Relaxed surfaces of TaTe3Po2 (Cmcm)

Miller indices refer to the conventional cell with roughly a = 3.8 Å, b = 13.6 Å, c = 14.6 Å. A slab's termination, or an adsorbate's site, needn't be the most stable one. Unless it was free, the lattice is the bulk crystal's, which may come from another functional.

A (010) slab (8 Po, 4 Ta and 12 Te atoms), relaxed in r2SCAN+rVV10:
24
Lattice="3.8138 0 0 0 14.5672 0 0 0 26.4403" pbc="T T F"
Te 0 9.488 7.416
Te 0 12.363 7.416
Te 1.907 3.642 8.307
Po 0 0.975 8.922
Po 0 6.309 8.922
Ta 1.907 10.925 8.972
Ta 0 3.642 10.455
Po 1.907 8.25 10.494
Po 1.907 13.601 10.494
Te 0 10.925 11.106
Te 1.907 2.178 11.984
Te 1.907 5.105 11.984
Te 1.907 9.462 14.456
Te 1.907 12.389 14.456
Te 0 3.642 15.335
Po 1.907 0.966 15.946
Po 1.907 6.317 15.946
Ta 0 10.925 15.986
Ta 1.907 3.642 17.468
Po 0 8.258 17.519
Po 0 13.593 17.519
Te 1.907 10.925 18.133
Te 0 2.204 19.024
Te 0 5.079 19.024

A (041) slab (16 Po, 8 Ta and 24 Te atoms), relaxed in r2SCAN+rVV10:
48
Lattice="3.8138 0 0 1.9069 29.9586 0 0 0 29.5493" pbc="T T F"
Te 3.814 21.505 7.762
Te 1.908 15.657 8.125
Po 1.909 24.488 8.198
Te 1.908 12.892 8.657
Po 1.906 19.121 8.938
Ta 1.907 22.015 9.852
Ta 3.815 14.589 9.961
Te 3.814 7.29 10.625
Po 1.907 10.032 10.774
Po 3.814 17.523 10.829
Te 3.813 23.896 10.755
Te 1.907 1.174 11.118
Te 3.814 21.011 11.71
Po 1.907 4.752 11.75
Po 3.814 12.231 11.933
Te 3.814 28.362 11.922
Te 1.908 15.01 12.037
Ta 1.907 7.671 12.724
Ta 3.814 0.227 13.01
Po 3.813 3.223 13.714
Te 3.814 9.382 13.993
Po 3.813 25.788 14.301
Te 3.814 6.563 14.544
Te 1.907 23.064 14.497
Te 3.814 17.357 15.006
Te 1.907 0.856 15.052
Po 1.907 28.09 15.248
Te 3.814 14.537 15.557
Po 3.814 20.697 15.836
Ta 3.814 23.693 16.54
Ta 1.907 16.248 16.825
Te 1.906 8.91 17.513
Po 3.814 11.689 17.616
Te 1.907 25.517 17.627
Te 3.814 2.908 17.839
Po 1.907 19.168 17.799
Te 1.907 22.746 18.432
Po 3.814 6.397 18.72
Te 3.815 0.024 18.794
Po 1.907 13.887 18.775
Te 3.814 16.63 18.924
Ta 3.813 9.331 19.588
Ta 1.907 1.905 19.697
Po 1.908 4.799 20.612
Te 1.906 11.027 20.892
Te 1.906 8.262 21.424
Po 3.812 29.39 21.351
Te 3.814 2.415 21.787

A (021) slab (8 Po, 4 Ta and 12 Te atoms), relaxed in r2SCAN+rVV10 with the first 7 atoms held:
24
Lattice="3.8138 0 0 1.9069 16.1525 0 0 0 27.4363" pbc="T T F"
Ta 3.814 3.917 11.76
Po 3.814 7.006 12.012
Te 3.814 10.472 12.011
Te 1.907 4.843 13.693
Po 3.814 15.912 13.744
Po 3.814 2.178 14.325
Te 1.907 13.246 14.376
Po 1.907 12.928 7.6
Te 3.814 10.265 8.019
Po 3.814 15.218 8.439
Te 1.907 4.516 9.733
Po 1.906 8.059 9.723
Ta 1.907 11.115 9.989
Te 3.814 13.09 10.811
Te 1.907 1.939 10.976
Te 3.814 7.682 15.631
Po 3.814 11.111 16.096
Ta 3.814 14.177 16.294
Te 1.907 16.14 17.107
Te 3.814 4.696 17.496
Ta 1.907 6.78 17.521
Po 1.906 9.872 18.193
Te 1.907 13.492 18.268
Te 3.814 7.557 19.506
